Relaxed structures: Cs2Cu2Cl2IBr

A uniaxial stress strained Cs2Cu2Cl2IBr along [001]. Positive strain is tensile. Indices refer to the conventional cell of the ordered crystal (Amm2). The atoms and the rest of the lattice relaxed, so that the only stress is the imposed one.

Cs2Cu2Cl2IBr (Amm2), relaxed in HSE06 (our DFT code):
{"group": "Amm2", "cell": {"a": 7.581, "b": 4.444, "c": 15.744}, "sites": [["Br", "2a", 0, 0, 0.3256], ["Cl", "4c", 0.247, 0, 0.9986], ["Cs", "2a", 0, 0, 0.6246], ["Cs", "2b", 0.5, 0, 0.3815], ["Cu", "2a", 0, 0, 0.9009], ["Cu", "2b", 0.5, 0, 0.0909], ["I", "2b", 0.5, 0, 0.6792]]}

Cs2Cu2Cl2IBr (Amm2), relaxed in optPBE-vdW (VASP):
{"group": "Amm2", "cell": {"a": 7.529, "b": 4.452, "c": 15.664}, "sites": [["Br", "2a", 0, 0, 0.3206], ["Cl", "4c", 0.2458, 0, 0.9987], ["Cs", "2a", 0, 0, 0.6244], ["Cs", "2b", 0.5, 0, 0.383], ["Cu", "2a", 0, 0, 0.8963], ["Cu", "2b", 0.5, 0, 0.0947], ["I", "2b", 0.5, 0, 0.6835]]}

Cs2Cu2Cl2IBr (Amm2), +1.5% uniaxial strain along [001], relaxed in HSE06 (our DFT code):
{"group": "Amm2", "cell": {"a": 7.549, "b": 4.418, "c": 15.984}, "sites": [["Br", "2a", 0, 0, 0.3263], ["Cl", "4c", 0.2472, 0, 0.9987], ["Cs", "2a", 0, 0, 0.6243], ["Cs", "2b", 0.5, 0, 0.381], ["Cu", "2a", 0, 0, 0.9016], ["Cu", "2b", 0.5, 0, 0.0904], ["I", "2b", 0.5, 0, 0.6789]]}

Cs2Cu2Cl2IBr (Amm2), +1.5% uniaxial strain along [001], relaxed in PBEsol (our DFT code):
{"group": "Amm2", "cell": {"a": 7.335, "b": 4.287, "c": 15.583}, "sites": [["Br", "2a", 0, 0, 0.3256], ["Cl", "4c", 0.2457, 0, 0.9988], ["Cs", "2a", 0, 0, 0.626], ["Cs", "2b", 0.5, 0, 0.3807], ["Cu", "2a", 0, 0, 0.9012], ["Cu", "2b", 0.5, 0, 0.0895], ["I", "2b", 0.5, 0, 0.6795]]}

Cs2Cu2Cl2IBr (Amm2), +1.5% uniaxial strain along [001], relaxed in r2SCAN (our DFT code):
{"group": "Amm2", "cell": {"a": 7.467, "b": 4.356, "c": 15.824}, "sites": [["Br", "2a", 0, 0, 0.3266], ["Cl", "4c", 0.2461, 0, 0.9987], ["Cs", "2a", 0, 0, 0.6263], ["Cs", "2b", 0.5, 0, 0.3802], ["Cu", "2a", 0, 0, 0.9019], ["Cu", "2b", 0.5, 0, 0.0892], ["I", "2b", 0.5, 0, 0.6784]]}

Cs2Cu2Cl2IBr (Amm2), +1.5% uniaxial strain along [001], relaxed in optPBE-vdW (VASP):
{"group": "Amm2", "cell": {"a": 7.5, "b": 4.42, "c": 15.902}, "sites": [["Br", "2a", 0, 0, 0.321], ["Cl", "4c", 0.2459, 0, 0.9988], ["Cs", "2a", 0, 0, 0.6246], ["Cs", "2b", 0.5, 0, 0.3825], ["Cu", "2a", 0, 0, 0.897], ["Cu", "2b", 0.5, 0, 0.0941], ["I", "2b", 0.5, 0, 0.6833]]}

Cs2Cu2Cl2IBr (Amm2), +3% uniaxial strain along [001], relaxed in HSE06 (our DFT code):
{"group": "Amm2", "cell": {"a": 7.518, "b": 4.395, "c": 16.22}, "sites": [["Br", "2a", 0, 0, 0.3273], ["Cl", "4c", 0.2475, 0, 0.9988], ["Cs", "2a", 0, 0, 0.6237], ["Cs", "2b", 0.5, 0, 0.3807], ["Cu", "2a", 0, 0, 0.9024], ["Cu", "2b", 0.5, 0, 0.09], ["I", "2b", 0.5, 0, 0.6786]]}

Cs2Cu2Cl2IBr (Amm2), +3% uniaxial strain along [001], relaxed in PBEsol (our DFT code):
{"group": "Amm2", "cell": {"a": 7.304, "b": 4.262, "c": 15.813}, "sites": [["Br", "2a", 0, 0, 0.3264], ["Cl", "4c", 0.246, 0, 0.9988], ["Cs", "2a", 0, 0, 0.6255], ["Cs", "2b", 0.5, 0, 0.3802], ["Cu", "2a", 0, 0, 0.902], ["Cu", "2b", 0.5, 0, 0.0891], ["I", "2b", 0.5, 0, 0.6791]]}

Cs2Cu2Cl2IBr (Amm2), +3% uniaxial strain along [001], relaxed in r2SCAN (our DFT code):
{"group": "Amm2", "cell": {"a": 7.437, "b": 4.328, "c": 16.058}, "sites": [["Br", "2a", 0, 0, 0.3272], ["Cl", "4c", 0.2464, 0, 0.9987], ["Cs", "2a", 0, 0, 0.626], ["Cs", "2b", 0.5, 0, 0.3797], ["Cu", "2a", 0, 0, 0.9027], ["Cu", "2b", 0.5, 0, 0.0887], ["I", "2b", 0.5, 0, 0.6782]]}

Cs2Cu2Cl2IBr (Amm2), +3% uniaxial strain along [001], relaxed in optPBE-vdW (VASP):
{"group": "Amm2", "cell": {"a": 7.469, "b": 4.391, "c": 16.136}, "sites": [["Br", "2a", 0, 0, 0.3215], ["Cl", "4c", 0.246, 0, 0.9989], ["Cs", "2a", 0, 0, 0.6246], ["Cs", "2b", 0.5, 0, 0.3819], ["Cu", "2a", 0, 0, 0.8977], ["Cu", "2b", 0.5, 0, 0.0935], ["I", "2b", 0.5, 0, 0.6831]]}

Cs2Cu2Cl2IBr (Amm2), +4.5% uniaxial strain along [001], relaxed in HSE06 (our DFT code):
{"group": "Amm2", "cell": {"a": 7.489, "b": 4.375, "c": 16.456}, "sites": [["Br", "2a", 0, 0, 0.3284], ["Cl", "4c", 0.2479, 0, 0.9988], ["Cs", "2a", 0, 0, 0.6226], ["Cs", "2b", 0.5, 0, 0.3804], ["Cu", "2a", 0, 0, 0.9032], ["Cu", "2b", 0.5, 0, 0.0896], ["I", "2b", 0.5, 0, 0.6781]]}

Cs2Cu2Cl2IBr (Amm2), +4.5% uniaxial strain along [001], relaxed in PBEsol (our DFT code):
{"group": "Amm2", "cell": {"a": 7.276, "b": 4.24, "c": 16.044}, "sites": [["Br", "2a", 0, 0, 0.3274], ["Cl", "4c", 0.2465, 0, 0.9988], ["Cs", "2a", 0, 0, 0.6247], ["Cs", "2b", 0.5, 0, 0.3799], ["Cu", "2a", 0, 0, 0.9029], ["Cu", "2b", 0.5, 0, 0.0887], ["I", "2b", 0.5, 0, 0.6787]]}

Cs2Cu2Cl2IBr (Amm2), +4.5% uniaxial strain along [001], relaxed in r2SCAN (our DFT code):
{"group": "Amm2", "cell": {"a": 7.409, "b": 4.303, "c": 16.292}, "sites": [["Br", "2a", 0, 0, 0.328], ["Cl", "4c", 0.2468, 0, 0.9988], ["Cs", "2a", 0, 0, 0.6255], ["Cs", "2b", 0.5, 0, 0.3793], ["Cu", "2a", 0, 0, 0.9036], ["Cu", "2b", 0.5, 0, 0.0882], ["I", "2b", 0.5, 0, 0.6778]]}

Cs2Cu2Cl2IBr (Amm2), +4.5% uniaxial strain along [001], relaxed in optPBE-vdW (VASP):
{"group": "Amm2", "cell": {"a": 7.442, "b": 4.362, "c": 16.371}, "sites": [["Br", "2a", 0, 0, 0.3221], ["Cl", "4c", 0.2463, 0, 0.9989], ["Cs", "2a", 0, 0, 0.6244], ["Cs", "2b", 0.5, 0, 0.3813], ["Cu", "2a", 0, 0, 0.8987], ["Cu", "2b", 0.5, 0, 0.0928], ["I", "2b", 0.5, 0, 0.6828]]}

Cs2Cu2Cl2IBr (Amm2), +4.5% uniaxial strain along [001], other dimensions held, relaxed in HSE06 (our DFT code):
{"group": "Amm2", "cell": {"a": 7.581, "b": 4.444, "c": 16.456}, "sites": [["Br", "2a", 0, 0, 0.3317], ["Cl", "4c", 0.2488, 0, 0.9987], ["Cs", "2a", 0, 0, 0.6203], ["Cs", "2b", 0.5, 0, 0.381], ["Cu", "2a", 0, 0, 0.9045], ["Cu", "2b", 0.5, 0, 0.0893], ["I", "2b", 0.5, 0, 0.6759]]}

Cs2Cu2Cl2IBr (Amm2), +4.5% uniaxial strain along [001], other dimensions held, relaxed in PBEsol (our DFT code):
{"group": "Amm2", "cell": {"a": 7.368, "b": 4.314, "c": 16.044}, "sites": [["Br", "2a", 0, 0, 0.331], ["Cl", "4c", 0.2476, 0, 0.9987], ["Cs", "2a", 0, 0, 0.6223], ["Cs", "2b", 0.5, 0, 0.3804], ["Cu", "2a", 0, 0, 0.9044], ["Cu", "2b", 0.5, 0, 0.0884], ["I", "2b", 0.5, 0, 0.6762]]}

Cs2Cu2Cl2IBr (Amm2), +4.5% uniaxial strain along [001], other dimensions held, relaxed in r2SCAN (our DFT code):
{"group": "Amm2", "cell": {"a": 7.498, "b": 4.385, "c": 16.292}, "sites": [["Br", "2a", 0, 0, 0.3315], ["Cl", "4c", 0.2477, 0, 0.9986], ["Cs", "2a", 0, 0, 0.6232], ["Cs", "2b", 0.5, 0, 0.3799], ["Cu", "2a", 0, 0, 0.9049], ["Cu", "2b", 0.5, 0, 0.088], ["I", "2b", 0.5, 0, 0.6754]]}

Cs2Cu2Cl2IBr (Amm2), +4.5% uniaxial strain along [001], other dimensions held, relaxed in optPBE-vdW (VASP):
{"group": "Amm2", "cell": {"a": 7.531, "b": 4.452, "c": 16.371}, "sites": [["Br", "2a", 0, 0, 0.325], ["Cl", "4c", 0.2471, 0, 0.9987], ["Cs", "2a", 0, 0, 0.6228], ["Cs", "2b", 0.5, 0, 0.3819], ["Cu", "2a", 0, 0, 0.8995], ["Cu", "2b", 0.5, 0, 0.0929], ["I", "2b", 0.5, 0, 0.6805]]}
